Relaxed point defects in GaAlAs2 (R3m)

Each is one defect in a periodic cell, named by the atoms that it adds and removes. Nearby atoms may have rearranged, and its site needn't be the most stable one. Unless it was free, the lattice is the bulk crystal's, which may come from another functional.

One As vacancy (Al12As23Ga12, charge +3), relaxed in r2SCAN:
47
Lattice="-8.0238 2.3163 -6.5506 -2.006 -8.107 -6.5506 -10.0298 1.1581 6.5506" pbc="T T T"
As -10.017 -5.783 -10.607
Al -10.074 -3.455 -9.841
As -4.053 -6.914 -7.383
As -10.017 -3.477 -7.388
As -6.01 -3.471 -7.385
As -14.023 -3.425 -7.396
As -8.01 -0.056 -7.383
Ga -12.016 -4.628 -6.58
Ga -8.009 -4.626 -6.592
Ga -10.062 -1.18 -6.55
Ga -4.035 -4.62 -6.504
Ga -6.011 -1.186 -6.506
Ga -14.012 -1.136 -6.503
Ga -15.617 -4.883 -6.377
Ga -8.442 2.073 -6.389
As -12.084 -4.6 -4.095
As -7.996 -4.617 -4.107
As -4.037 -4.625 -4.08
As -6.022 -1.184 -4.082
As -14.023 -1.147 -4.076
As -10.021 -1.141 -4.104
As -12.018 2.314 -4.103
As -16.062 -4.626 -4.048
As -18.055 -1.174 -4.046
Al -10.039 -5.795 -3.823
Al -14.038 -5.829 -3.28
Al -6.018 -5.819 -3.307
Al -16.006 -2.293 -3.284
Al -12.001 -2.283 -3.303
Al -8.047 -2.302 -3.307
Al -4.021 -2.322 -3.274
Al -6.023 1.111 -3.292
Al -13.995 1.171 -3.302
Al -10.037 1.155 -3.264
As -12.084 -2.317 -0.85
As -7.976 -2.323 -0.846
As -4.013 -2.317 -0.829
As -14.059 1.115 -0.848
As -10.032 1.158 -0.815
As -6.016 1.168 -0.839
Ga -12.022 0.004 0.002
Ga -8.012 0.016 -0.029
Ga -4.049 -0.018 0.001
Ga -10.034 -2.981 0.175
As -12.055 -0.011 2.449
As -8.02 -0.058 2.456
Al -10.061 -1.135 3.271

One As vacancy (Al12As23Ga12, charge -3), loosely relaxed in r2SCAN:
47
Lattice="-8.0238 2.3163 -6.5506 -2.006 -8.107 -6.5506 -10.0298 1.1581 6.5506" pbc="T T T"
As -10.013 -5.78 -10.87
Al -9.984 -3.52 -9.891
As -4.076 -6.954 -7.435
As -10.012 -3.529 -7.373
As -6.051 -3.492 -7.357
As -8.06 -0.053 -7.434
As -13.973 -3.501 -7.318
Ga -16.305 -4.423 -6.925
Ga -10.021 -1.195 -6.564
Ga -11.982 -4.667 -6.419
Ga -8.034 -4.643 -6.382
As -16.105 -4.599 -4.293
As -18.051 -1.225 -4.287
As -3.989 -4.638 -4.112
As -14.057 -1.168 -4.093
As -10.025 -1.176 -4.088
As -6.011 -1.138 -4.111
As -12.05 2.327 -4.089
As -11.906 -4.726 -3.899
As -8.126 -4.694 -3.853
Al -14.091 -5.727 -3.357
Al -9.985 1.184 -3.352
Al -12.06 -2.353 -3.269
Al -16.096 -2.347 -3.316
Al -3.991 -2.305 -3.308
Al -14.087 1.154 -3.271
Al -6.035 1.219 -3.344
Al -5.996 -5.759 -3.229
Al -7.985 -2.315 -3.227
Al -10.056 -5.803 -2.096
As -12.003 -2.321 -0.825
As -8.014 -2.25 -0.766
As -4.003 -2.311 -0.831
As -14.029 1.193 -0.827
As -10.017 1.165 -0.836
As -6.059 1.196 -0.826
Ga -11.826 -6.828 -0.446
Ga -9.986 -3.805 -0.364
Ga -14.023 -3.478 -0.051
Ga -16.039 0.022 -0.051
Ga -6.021 -3.477 -0.016
Ga -12.068 -0.016 -0.043
Ga -4.039 0.026 -0.014
Ga -8.028 0.057 0.129
As -12.019 0.012 2.428
As -8.041 0.156 2.648
Al -10.001 -1.231 3.194

One As vacancy (Al12As23Ga12, charge +1), loosely relaxed in r2SCAN:
47
Lattice="-8.0238 2.3163 -6.5506 -2.006 -8.107 -6.5506 -10.0298 1.1581 6.5506" pbc="T T T"
As -9.984 -5.751 -10.787
Al -10.063 -3.497 -9.84
As -3.988 -6.937 -7.402
As -6.086 -3.496 -7.353
As -14.002 -3.448 -7.371
As -10.022 -3.432 -7.371
As -7.996 0.101 -7.414
Ga -4.059 -4.627 -6.571
Ga -6.076 -1.171 -6.557
Ga -8.095 -4.675 -6.498
Ga -11.977 -4.644 -6.527
Ga -14.05 -1.142 -6.514
Ga -10.008 -1.093 -6.548
Ga -15.685 -4.876 -6.412
As -16.097 -4.633 -4.065
As -12.055 -4.62 -4.057
As -4.04 -4.633 -4.107
As -18.09 -1.209 -4.128
As -6.038 -1.174 -4.102
As -14.072 -1.15 -4.071
As -10.028 -1.142 -4.097
As -12.026 2.321 -4.096
As -8.122 -4.679 -3.983
Al -9.979 1.191 -3.36
Al -14.054 -5.797 -3.293
Al -6.042 -5.787 -3.297
Al -16.078 -2.307 -3.269
Al -12.047 -2.288 -3.308
Al -8.036 -2.328 -3.283
Al -4.025 -2.32 -3.305
Al -6.078 1.138 -3.293
Al -14.034 1.176 -3.298
Al -10.156 -5.796 -3.042
As -12.083 -2.322 -0.863
As -9.992 1.178 -0.865
As -8.047 -2.366 -0.812
As -4.02 -2.313 -0.836
As -14.041 1.068 -0.843
As -6.015 1.127 -0.818
Ga -11.773 -6.694 -0.247
Ga -10.113 -3.503 -0.036
Ga -11.978 -0.02 -0.011
Ga -8.042 0.001 0.04
Ga -3.984 -0.01 0.003
As -12.042 -0.006 2.434
As -8.038 0.027 2.528
Al -10.04 -1.177 3.235

One As vacancy (Al12As23Ga12, charge -1), relaxed in r2SCAN:
47
Lattice="-8.0238 2.3163 -6.5506 -2.006 -8.107 -6.5506 -10.0298 1.1581 6.5506" pbc="T T T"
As -9.994 -5.712 -10.661
Al -10.016 -3.436 -9.755
As -4.037 -6.867 -7.432
As -14.012 -3.556 -7.351
As -6.113 -3.48 -7.389
As -7.951 0.29 -7.351
As -10.018 -3.379 -7.29
Ga -16.363 -4.548 -7.062
Ga -14.076 -1.235 -6.578
Ga -8.083 -4.7 -6.513
Ga -9.963 -1.01 -6.516
Ga -11.966 -4.639 -6.413
As -16.124 -4.605 -4.361
As -3.985 -4.615 -4.109
As -14.04 -1.247 -4.12
As -6.041 -1.172 -4.106
As -18.085 -1.143 -4.09
As -10.008 -1.133 -4.06
As -12.025 2.303 -4.091
As -8.009 -4.693 -4.013
As -11.865 -4.733 -3.894
Al -14.08 -5.711 -3.372
Al -5.942 -5.797 -3.257
Al -16.103 -2.369 -3.332
Al -12.017 -2.349 -3.267
Al -4.008 -2.294 -3.303
Al -14.014 1.053 -3.297
Al -9.99 1.198 -3.291
Al -5.991 1.174 -3.343
Al -8.023 -2.356 -3.246
Al -9.793 -5.979 -2.842
As -14.027 1.103 -0.856
As -6.023 1.091 -0.851
As -8.173 -2.537 -0.788
As -12.074 -2.275 -0.82
As -4.023 -2.313 -0.83
As -9.979 1.185 -0.808
Ga -11.789 -6.414 -0.049
Ga -10.369 -3.917 -0.038
Ga -14.103 -3.397 -0.034
Ga -8.054 -0.138 -0.008
Ga -16.085 0.029 -0.048
Ga -12.017 0.023 0
Ga -3.987 0.001 0.002
As -12.03 0.038 2.454
As -7.974 -0.035 2.482
Al -10.015 -1.124 3.285

One As vacancy (Al12As23Ga12, charge +2, atomic moments summing to 0.3 μB), relaxed in r2SCAN:
47
Lattice="-8.0238 2.3163 -6.5506 -2.006 -8.107 -6.5506 -10.0298 1.1581 6.5506" pbc="T T T"
As -10.01 -5.779 -10.668
Al -10.071 -3.479 -9.837
As -4.024 -6.927 -7.398
As -10.033 -3.464 -7.378
As -6.042 -3.489 -7.371
As -14.024 -3.437 -7.392
As -8.01 -0.026 -7.397
Ga -8.051 -4.649 -6.554
Ga -12.016 -4.643 -6.55
Ga -4.045 -4.633 -6.533
Ga -10.044 -1.151 -6.548
Ga -6.03 -1.187 -6.533
Ga -14.021 -1.144 -6.513
Ga -15.728 -4.835 -6.432
As -16.083 -4.628 -4.069
As -12.062 -4.619 -4.078
As -8.046 -4.646 -4.067
As -4.033 -4.63 -4.093
As -18.067 -1.189 -4.068
As -14.038 -1.156 -4.079
As -6.025 -1.18 -4.094
As -10.025 -1.146 -4.102
As -12.024 2.314 -4.102
Al -10.064 -5.811 -3.421
Al -14.047 -5.808 -3.295
Al -6.027 -5.803 -3.306
Al -16.03 -2.306 -3.276
Al -12.017 -2.297 -3.306
Al -8.039 -2.318 -3.308
Al -4.02 -2.322 -3.288
Al -6.043 1.123 -3.288
Al -14.017 1.165 -3.307
Al -10.019 1.165 -3.305
As -12.094 -2.304 -0.853
As -14.058 1.101 -0.854
As -7.984 -2.32 -0.843
As -4.012 -2.317 -0.833
As -10.019 1.164 -0.837
As -6.008 1.151 -0.829
Ga -0.106 -0.064 -0.006
Ga -12.013 0.012 0.003
Ga -8.018 0.022 -0.004
Ga -4.011 -0.016 0.002
Ga -10.044 -3.09 0.121
As -12.046 -0.007 2.447
As -8.026 -0.03 2.469
Al -10.047 -1.153 3.257

One As vacancy (Al12As23Ga12, charge -2, atomic moments summing to 0.5 μB), loosely relaxed in r2SCAN:
47
Lattice="-8.0238 2.3163 -6.5506 -2.006 -8.107 -6.5506 -10.0298 1.1581 6.5506" pbc="T T T"
As -9.994 -5.768 -10.792
Al -9.995 -3.483 -9.872
As -4.025 -6.93 -7.438
As -10.024 -3.48 -7.364
As -6.078 -3.512 -7.371
As -8.012 -0.014 -7.434
As -14.025 -3.51 -7.327
Ga -16.352 -4.532 -6.931
Ga -10.013 -1.148 -6.545
Ga -8.069 -4.659 -6.412
Ga -12.004 -4.643 -6.425
As -16.107 -4.616 -4.298
As -18.067 -1.217 -4.291
As -4.002 -4.632 -4.113
As -14.072 -1.176 -4.111
As -10.026 -1.161 -4.081
As -6.011 -1.152 -4.116
As -12.036 2.319 -4.081
As -11.904 -4.707 -3.907
As -8.104 -4.68 -3.879
Al -14.075 -5.729 -3.366
Al -16.11 -2.355 -3.336
Al -12.07 -2.332 -3.281
Al -3.993 -2.306 -3.307
Al -14.073 1.135 -3.281
Al -9.987 1.182 -3.325
Al -6.01 1.191 -3.325
Al -5.994 -5.771 -3.235
Al -7.994 -2.306 -3.234
Al -9.963 -5.756 -2.27
As -12.042 -2.284 -0.837
As -8.052 -2.285 -0.776
As -4.008 -2.315 -0.831
As -14.013 1.133 -0.838
As -9.988 1.181 -0.822
As -6.018 1.166 -0.816
Ga -10.098 -3.795 -0.371
Ga -11.835 -6.824 -0.278
Ga -14.042 -3.454 -0.046
Ga -6.05 -3.489 -0.024
Ga -16.029 -0.013 -0.05
Ga -12.026 0.003 -0.02
Ga -3.996 0.007 0.005
Ga -8.014 0.032 0.124
As -12.014 0.013 2.44
As -8.022 0.149 2.642
Al -9.993 -1.216 3.188

One As vacancy (Al12As23Ga12, charge -4, atomic moments summing to 0.5 μB), relaxed in r2SCAN:
47
Lattice="-8.0238 2.3163 -6.5506 -2.006 -8.107 -6.5506 -10.0298 1.1581 6.5506" pbc="T T T"
As -10.001 -5.773 -10.786
Al -9.979 -3.508 -9.84
As -3.988 -6.977 -7.395
As -10.029 -3.504 -7.353
As -8.035 0.035 -7.394
As -14.076 -3.498 -7.33
As -6.008 -3.47 -7.34
Ga -16.59 -4.245 -6.875
Ga -9.987 -1.161 -6.557
Ga -12.055 -4.637 -6.492
Ga -8.018 -4.632 -6.448
As -16.092 -4.602 -4.203
As -18.049 -1.211 -4.2
As -3.99 -4.641 -4.096
As -14.042 -1.161 -4.08
As -10.026 -1.167 -4.078
As -6.014 -1.137 -4.096
As -12.041 2.322 -4.078
As -11.974 -4.694 -4.002
As -8.107 -4.682 -3.956
Al -14.102 -5.745 -3.309
Al -16.084 -2.338 -3.272
Al -3.992 -2.305 -3.294
Al -9.974 1.19 -3.313
Al -6.023 1.219 -3.293
Al -6.008 -5.762 -3.229
Al -12.049 -2.353 -3.235
Al -7.993 -2.324 -3.228
Al -14.08 1.161 -3.238
Al -10.086 -5.827 -2.591
As -11.917 -2.401 -0.788
As -8.059 -2.332 -0.778
As -3.991 -2.304 -0.818
As -10.038 1.155 -0.827
As -6.044 1.172 -0.806
As -14.056 1.301 -0.792
Ga -11.584 -6.688 -0.405
Ga -9.964 -4.139 -0.321
Ga -12.117 -0.046 -0.072
Ga -16.035 0.052 -0.05
Ga -13.989 -3.49 -0.049
Ga -6.017 -3.475 -0.026
Ga -3.994 0.039 -0.006
Ga -8.039 -0.012 0.058
As -12.025 0.007 2.43
As -8.047 0.08 2.547
Al -10.022 -1.233 3.243

One Ga vacancy (Al12As24Ga11, charge -3), loosely relaxed in r2SCAN:
47
Lattice="-8.0238 2.3163 -6.5506 -2.006 -8.107 -6.5506 -10.0298 1.1581 6.5506" pbc="T T T"
As -10.032 -5.794 -10.811
Al -10.018 -3.579 -9.844
As -14.029 -3.484 -7.376
As -10.024 -3.454 -7.371
As -5.998 -3.463 -7.371
As -3.781 -7.133 -7.312
As -8.066 0.286 -7.312
Ga -4.019 -4.781 -6.622
Ga -16.115 -4.567 -6.592
Ga -8.01 -4.626 -6.57
Ga -9.943 -1.101 -6.607
Ga -6.145 -1.092 -6.617
Ga -12.015 -4.63 -6.526
As -3.991 -4.653 -4.116
As -16.05 -4.643 -4.098
As -12.033 -4.646 -4.067
As -8.018 -4.63 -4.093
As -18.063 -1.158 -4.098
As -14.042 -1.16 -4.091
As -10.03 -1.135 -4.103
As -6.025 -1.132 -4.113
As -12.015 2.304 -4.106
Al -5.994 -5.796 -3.294
Al -16.066 -2.329 -3.28
Al -12.018 -2.316 -3.277
Al -8.017 -2.295 -3.294
Al -4.027 -2.326 -3.308
Al -14.03 1.171 -3.277
Al -9.936 1.212 -3.281
Al -6.1 1.22 -3.292
Al -14.066 -5.796 -3.187
Al -10.004 -5.777 -3.174
As -10.199 -5.892 -0.752
As -12.035 -2.345 -0.819
As -8.026 -2.303 -0.825
As -4.015 -2.319 -0.839
As -14.061 1.169 -0.819
As -10.036 1.152 -0.809
As -5.995 1.151 -0.82
Ga -3.915 0.045 -0.059
Ga -10.005 -3.57 -0.041
Ga -6.01 -3.471 -0.014
Ga -12.064 -0.021 0.001
Ga -8.008 0.013 0.025
As -12.04 -0.004 2.455
As -8.032 0.007 2.484
Al -10.045 -1.178 3.362

One Ga vacancy (Al12As24Ga11, charge -2, atomic moments summing to 0.6 μB), relaxed in r2SCAN:
47
Lattice="-8.0238 2.3163 -6.5506 -2.006 -8.107 -6.5506 -10.0298 1.1581 6.5506" pbc="T T T"
As -10.008 -5.777 -10.725
Al -10.019 -3.507 -9.859
As -14.021 -3.484 -7.37
As -10.024 -3.472 -7.375
As -6 -3.461 -7.367
As -3.775 -7.123 -7.281
As -8.061 0.296 -7.285
Ga -4.035 -4.777 -6.628
Ga -16.097 -4.58 -6.584
Ga -8.01 -4.629 -6.566
Ga -9.929 -1.111 -6.632
Ga -6.16 -1.1 -6.63
Ga -12.014 -4.642 -6.535
As -12.041 -4.659 -4.063
As -16.025 -4.646 -4.099
As -8.035 -4.64 -4.078
As -4.005 -4.64 -4.128
As -14.043 -1.161 -4.089
As -10.033 -1.156 -4.126
As -18.053 -1.136 -4.1
As -6.02 -1.15 -4.13
As -12.035 2.311 -4.126
Al -6 -5.796 -3.29
Al -16.069 -2.33 -3.275
Al -12.023 -2.325 -3.277
Al -8.019 -2.3 -3.292
Al -4.019 -2.321 -3.305
Al -14.041 1.17 -3.277
Al -9.986 1.182 -3.336
Al -6.041 1.183 -3.311
Al -14.059 -5.805 -3.164
Al -10.032 -5.795 -3.173
As -12.042 -2.348 -0.816
As -8.019 -2.304 -0.821
As -3.995 -2.31 -0.835
As -14.074 1.166 -0.815
As -10.033 1.15 -0.837
As -6.011 1.157 -0.827
As -10.166 -5.873 -0.719
Ga -3.918 0.059 -0.081
Ga -10.009 -3.547 -0.033
Ga -6 -3.469 -0.014
Ga -12.069 -0.019 -0.016
Ga -8.015 0.012 0.014
As -12.026 0.004 2.456
As -8.047 0.004 2.486
Al -10.048 -1.17 3.385

One Al vacancy (Al11As24Ga12, charge -3), loosely relaxed in r2SCAN:
47
Lattice="-8.0238 2.3163 -6.5506 -2.006 -8.107 -6.5506 -10.0298 1.1581 6.5506" pbc="T T T"
As -10.038 -5.801 -10.638
Al -10.017 -3.482 -9.809
As -3.998 -6.964 -7.392
As -14.048 -3.488 -7.385
As -10.033 -3.504 -7.356
As -6.011 -3.472 -7.373
As -8.026 0.013 -7.391
Ga -16.14 -4.563 -6.569
Ga -14.061 -1.174 -6.553
Ga -10.015 -1.174 -6.554
Ga -12.069 -4.638 -6.441
Ga -8.001 -4.626 -6.437
As -16.043 -4.64 -4.087
As -4.002 -4.643 -4.091
As -18.052 -1.157 -4.089
As -14.028 -1.153 -4.086
As -10.028 -1.187 -4.09
As -6.017 -1.152 -4.092
As -12.054 2.324 -4.087
As -11.842 -4.783 -4.021
As -8.175 -4.724 -4.019
Al -13.962 -5.743 -3.334
Al -6.084 -5.729 -3.317
Al -12.045 -2.446 -3.339
Al -7.999 -2.411 -3.316
Al -16.039 -2.316 -3.289
Al -3.997 -2.313 -3.292
Al -10.053 1.138 -3.284
Al -14.156 1.21 -3.338
Al -6.014 1.164 -3.258
As -10.035 -5.799 -1.063
As -12.011 -2.338 -0.847
As -8.035 -2.321 -0.833
As -4.012 -2.32 -0.825
As -14.041 1.185 -0.848
As -10.025 1.157 -0.83
As -6.038 1.162 -0.807
Ga -11.939 -6.897 -0.021
Ga -10.012 -3.596 -0.022
Ga -14.018 -3.481 -0.017
Ga -16.035 0.021 -0.018
Ga -12.041 -0.008 -0.032
Ga -4.012 0.014 0
Ga -8.04 -0.032 0.108
As -12.031 -0.001 2.444
As -8.054 0.237 2.527
Al -9.945 -1.12 3.217

One Al vacancy (Al11As24Ga12, charge -2, atomic moments summing to 0.6 μB), loosely relaxed in r2SCAN:
47
Lattice="-8.0238 2.3163 -6.5506 -2.006 -8.107 -6.5506 -10.0298 1.1581 6.5506" pbc="T T T"
As -10.021 -5.792 -10.672
Al -10.026 -3.484 -9.82
As -4.007 -6.955 -7.407
As -14.029 -3.492 -7.369
As -10.036 -3.5 -7.353
As -8.021 0 -7.409
As -6.033 -3.488 -7.347
Ga -16.102 -4.595 -6.588
Ga -10.019 -1.17 -6.555
Ga -14.067 -1.178 -6.541
Ga -12.059 -4.647 -6.433
Ga -8.042 -4.647 -6.438
As -16.05 -4.64 -4.099
As -4.007 -4.638 -4.09
As -18.057 -1.162 -4.096
As -14.04 -1.163 -4.076
As -10.032 -1.179 -4.091
As -6.016 -1.161 -4.092
As -12.051 2.318 -4.092
As -11.809 -4.788 -4.001
As -8.152 -4.713 -3.983
Al -13.959 -5.739 -3.354
Al -6.066 -5.756 -3.296
Al -12.05 -2.444 -3.341
Al -8.014 -2.384 -3.294
Al -16.056 -2.326 -3.282
Al -3.996 -2.312 -3.291
Al -10.045 1.145 -3.303
Al -14.156 1.203 -3.343
Al -6.019 1.157 -3.27
As -10.007 -5.779 -1.018
As -12.028 -2.325 -0.852
As -14.041 1.165 -0.854
As -8.029 -2.303 -0.816
As -4.015 -2.324 -0.822
As -10.012 1.165 -0.835
As -6.04 1.159 -0.803
Ga -11.974 -6.919 -0.073
Ga -14.026 -3.483 -0.012
Ga -10.023 -3.545 -0.034
Ga -16.041 0.011 -0.014
Ga -12.035 -0.003 -0.034
Ga -4.014 0.006 -0.005
Ga -8.045 -0.018 0.118
As -12.024 0.004 2.439
As -8.041 0.268 2.55
Al -9.941 -1.118 3.196

One interstitial As atom (Al12As25Ga12, charge +1), relaxed in r2SCAN:
49
Lattice="-8.0238 2.3163 -6.5506 -2.006 -8.107 -6.5506 -10.0298 1.1581 6.5506" pbc="T T T"
As -9.996 -5.806 -10.659
Al -10.061 -3.469 -9.953
As -10.491 -3.4 -7.561
As -3.978 -6.942 -7.365
As -5.656 -3.306 -7.357
As -7.935 -0.039 -7.359
As -14.104 -3.414 -7.307
Ga -8.763 -4.963 -7.082
Ga -8.016 2.277 -6.562
Ga -12.244 -4.705 -6.49
Ga -16.075 -4.558 -6.503
Ga -9.918 -1.218 -6.498
Ga -13.949 -1.117 -6.47
As -7.589 -3.379 -5.888
As -12.004 -4.622 -4.067
As -3.988 -4.572 -4.13
As -5.914 -1.142 -4.08
As -11.959 2.324 -4.06
As -16.012 -4.613 -4.048
As -18.028 -1.173 -4.047
As -9.951 -1.189 -4.043
As -13.98 -1.142 -4.015
As -7.886 -4.639 -3.793
Al -14.002 -5.787 -3.263
Al -10.015 -5.801 -3.28
Al -16.016 -2.305 -3.257
Al -9.972 1.134 -3.265
Al -5.977 1.148 -3.319
Al -5.858 -5.822 -3.194
Al -11.97 -2.311 -3.247
Al -7.918 -2.264 -3.166
Al -3.93 -2.285 -3.23
Al -13.966 1.188 -3.248
As -6.043 0.935 -0.877
As -10.049 -5.801 -0.818
As -11.911 -2.315 -0.801
As -3.925 -2.304 -0.766
As -10.002 1.128 -0.802
As -13.882 1.28 -0.806
As -7.969 -2.346 -0.728
Ga -13.861 -3.495 0.014
Ga -9.961 -3.514 0.044
Ga -11.977 -0.019 0.04
Ga -15.836 0.168 0.012
Ga -8.065 -0.075 0.073
Ga -3.93 0.028 0.054
As -11.965 0.006 2.489
As -7.967 -0.004 2.504
Al -9.974 -1.166 3.295

One interstitial As atom (Al12As25Ga12, charge +3), loosely relaxed in r2SCAN:
49
Lattice="-8.0238 2.3163 -6.5506 -2.006 -8.107 -6.5506 -10.0298 1.1581 6.5506" pbc="T T T"
As -10.015 -5.782 -10.651
Al -10 -3.484 -9.816
As -4.025 -7.151 -7.433
As -14.026 -3.504 -7.377
As -6.026 -3.48 -7.361
As -10.013 -3.438 -7.363
As -8.2 0.083 -7.434
Ga -4.036 -4.946 -6.583
Ga -6.297 -1.027 -6.58
Ga -8.076 -4.662 -6.473
Ga -19.999 -4.603 -6.516
Ga -16.032 -4.577 -6.477
Ga -12 -4.563 -6.507
Ga -10.099 -1.166 -6.504
As -4.017 -4.675 -4.086
As -12.026 -4.632 -4.067
As -8.034 -4.637 -4.055
As -14.047 -1.162 -4.118
As -10.04 -1.152 -4.069
As -6.059 -1.138 -4.084
As -12.036 2.307 -4.07
As -16.046 -4.612 -4.049
As -18.038 -1.167 -4.048
Al -14.043 -5.778 -3.334
Al -10.029 -5.79 -3.268
Al -6.054 -5.817 -3.274
Al -16.01 -2.293 -3.294
Al -12.064 -2.304 -3.323
Al -8.065 -2.331 -3.272
Al -14.045 1.127 -3.322
Al -10.007 1.172 -3.325
Al -6.011 1.192 -3.264
Al -4.035 -2.326 -3.23
As -9.833 1.267 -0.878
As -10.014 -5.785 -0.819
As -12.023 -2.321 -0.821
As -8.038 -2.292 -0.822
As -4.067 -2.35 -0.803
As -14.033 1.166 -0.82
As -5.977 1.155 -0.812
Ga -11.756 0.16 -0.08
Ga -6.075 -3.511 -0.015
Ga -4.054 -0.059 0.046
Ga -7.942 -0.007 0.046
Ga -9.967 -3.494 0.075
As -14.024 -1.157 0.527
As -12.036 0 2.406
As -8.017 0.008 2.486
Al -10.02 -1.164 3.216

One interstitial As atom (Al12As25Ga12, charge -1), relaxed in r2SCAN:
49
Lattice="-8.0238 2.3163 -6.5506 -2.006 -8.107 -6.5506 -10.0298 1.1581 6.5506" pbc="T T T"
As -9.154 -5.271 -11.405
Al -10 -3.513 -9.862
As -10.385 -5.989 -9.437
As -4.068 -6.948 -7.426
As -14.027 -3.481 -7.384
As -5.991 -3.461 -7.408
As -10.007 -3.418 -7.373
As -8.053 -0.044 -7.423
Ga -16.047 -4.618 -6.558
Ga -12.014 -4.645 -6.585
Ga -7.989 -4.612 -6.605
Ga -6.041 -1.151 -6.553
Ga -4.014 -4.656 -6.547
Ga -14.051 -1.166 -6.55
Ga -10.048 -1.152 -6.518
As -7.929 -4.575 -4.166
As -12.012 -4.666 -4.12
As -3.995 -4.666 -4.091
As -15.976 -4.638 -4.097
As -14.046 -1.159 -4.097
As -10.09 -1.236 -4.074
As -18.021 -1.081 -4.099
As -6.041 -1.116 -4.096
As -12.133 2.304 -4.076
Al -9.918 -5.723 -3.429
Al -14.017 -5.794 -3.32
Al -5.994 -5.803 -3.283
Al -12.083 -2.378 -3.279
Al -16.041 -2.309 -3.316
Al -8.021 -2.286 -3.284
Al -14.117 1.151 -3.279
Al -6.053 1.213 -3.309
Al -4.071 -2.344 -3.249
Al -10.366 0.963 -3.139
As -9.924 -5.73 -1.024
As -12.052 -2.348 -0.816
As -8.018 -2.297 -0.832
As -4.033 -2.327 -0.8
As -14.078 1.158 -0.816
As -5.959 1.15 -0.821
As -10.17 1.074 -0.674
Ga -10.012 -3.479 -0.009
Ga -8.021 0.027 -0.026
Ga -4.016 -0.016 0.031
Ga -12.149 -0.066 0.109
As -8.039 0.041 2.436
As -12.103 -0.035 2.535
Al -10.021 -1.124 3.232
Ga -10.022 1.165 6.155

One interstitial As atom (Al12As25Ga12, charge -3), relaxed in r2SCAN:
49
Lattice="-8.0238 2.3163 -6.5506 -2.006 -8.107 -6.5506 -10.0298 1.1581 6.5506" pbc="T T T"
As -9.984 -5.764 -10.644
Al -10.039 -3.461 -9.776
As -14.102 -3.576 -7.336
As -6.032 -3.485 -7.268
As -10.01 -3.368 -7.319
As -3.907 -6.658 -7.245
As -7.683 -0.07 -7.24
Ga -10.017 -0.939 -6.623
Ga -16.067 -4.733 -6.501
Ga -11.999 -4.572 -6.531
Ga -8.034 -4.632 -6.51
Ga -14.375 -1.332 -6.407
As -12.077 -4.713 -4.078
As -10.04 -1.15 -4.121
As -12.041 2.308 -4.12
As -16.014 -4.704 -4.027
As -8.023 -4.627 -4.05
As -14.161 -1.225 -3.976
As -18.099 -1.094 -4.028
As -4.017 -4.551 -3.944
As -5.943 -1.205 -3.934
Al -9.988 1.188 -3.361
Al -10.023 -5.784 -3.256
Al -12.068 -2.375 -3.345
Al -14.113 1.163 -3.343
Al -14.035 -6.066 -3.204
Al -6.012 -5.804 -3.249
Al -16.138 -2.369 -3.166
Al -8.035 -2.297 -3.248
Al -6.012 1.146 -3.226
Al -3.92 -2.269 -3.032
As -2.132 -1.263 -1.763
As -9.833 1.282 -0.953
As -12.042 -2.255 -0.918
As -13.988 1.13 -0.917
As -9.972 -5.755 -0.801
As -8.16 -2.301 -0.785
As -5.922 1.131 -0.769
As -4.42 -2.55 -0.554
Ga -11.842 0.118 -0.381
Ga -3.835 -0.109 -0.073
Ga -11.974 -6.927 -0.014
Ga -10.137 -3.437 0.05
Ga -7.963 0.021 0.02
Ga -13.973 -3.276 0.16
Ga -15.816 -0.05 0.175
As -12.077 -0.026 1.927
As -8.116 0.009 2.473
Al -10.257 -1.02 3.351

One interstitial As atom (Al12As25Ga12, charge +2, atomic moments summing to 0.6 μB), loosely relaxed in r2SCAN:
49
Lattice="-8.0238 2.3163 -6.5506 -2.006 -8.107 -6.5506 -10.0298 1.1581 6.5506" pbc="T T T"
As -10.001 -5.809 -10.647
Al -10.013 -3.502 -9.874
As -3.973 -6.944 -7.36
As -10.298 -3.469 -7.43
As -14.083 -3.394 -7.365
As -5.647 -3.297 -7.381
As -7.94 -0.024 -7.36
Ga -8.641 -5.093 -6.687
Ga -12.215 -4.694 -6.512
Ga -16.038 -4.543 -6.513
Ga -9.97 -1.153 -6.498
Ga -13.96 -1.122 -6.486
As -7.592 -3.047 -5.965
As -16.024 -4.612 -4.058
As -12.06 -4.612 -4.08
As -3.968 -4.611 -4.061
As -18.037 -1.171 -4.054
As -5.924 -1.149 -4.069
As -11.969 2.307 -4.064
As -7.978 -4.672 -4.003
As -9.985 -1.181 -4.047
As -13.992 -1.141 -4.041
Al -14.03 -5.789 -3.259
Al -10.102 -5.82 -3.297
Al -5.917 -5.822 -3.263
Al -16.022 -2.296 -3.292
Al -9.977 1.138 -3.256
Al -13.98 1.182 -3.267
Al -5.988 1.169 -3.31
Al -12 -2.312 -3.245
Al -7.965 -2.284 -3.201
Al -3.93 -2.302 -3.246
As -5.993 0.893 -0.859
As -10.023 -5.803 -0.838
As -7.986 -2.383 -0.764
As -11.942 -2.314 -0.797
As -3.947 -2.314 -0.79
As -9.986 1.125 -0.801
As -13.843 1.294 -0.826
Ga -9.988 -3.523 0.036
Ga -8.057 -0.101 0.05
Ga -11.959 -0.02 0.047
Ga -15.8 0.232 0.005
Ga -18.028 3.455 -0.002
Ga -13.864 -3.517 0.073
Ga -3.888 -0.016 0.067
As -11.977 0.007 2.49
As -7.982 -0.02 2.486
Al -9.989 -1.171 3.286
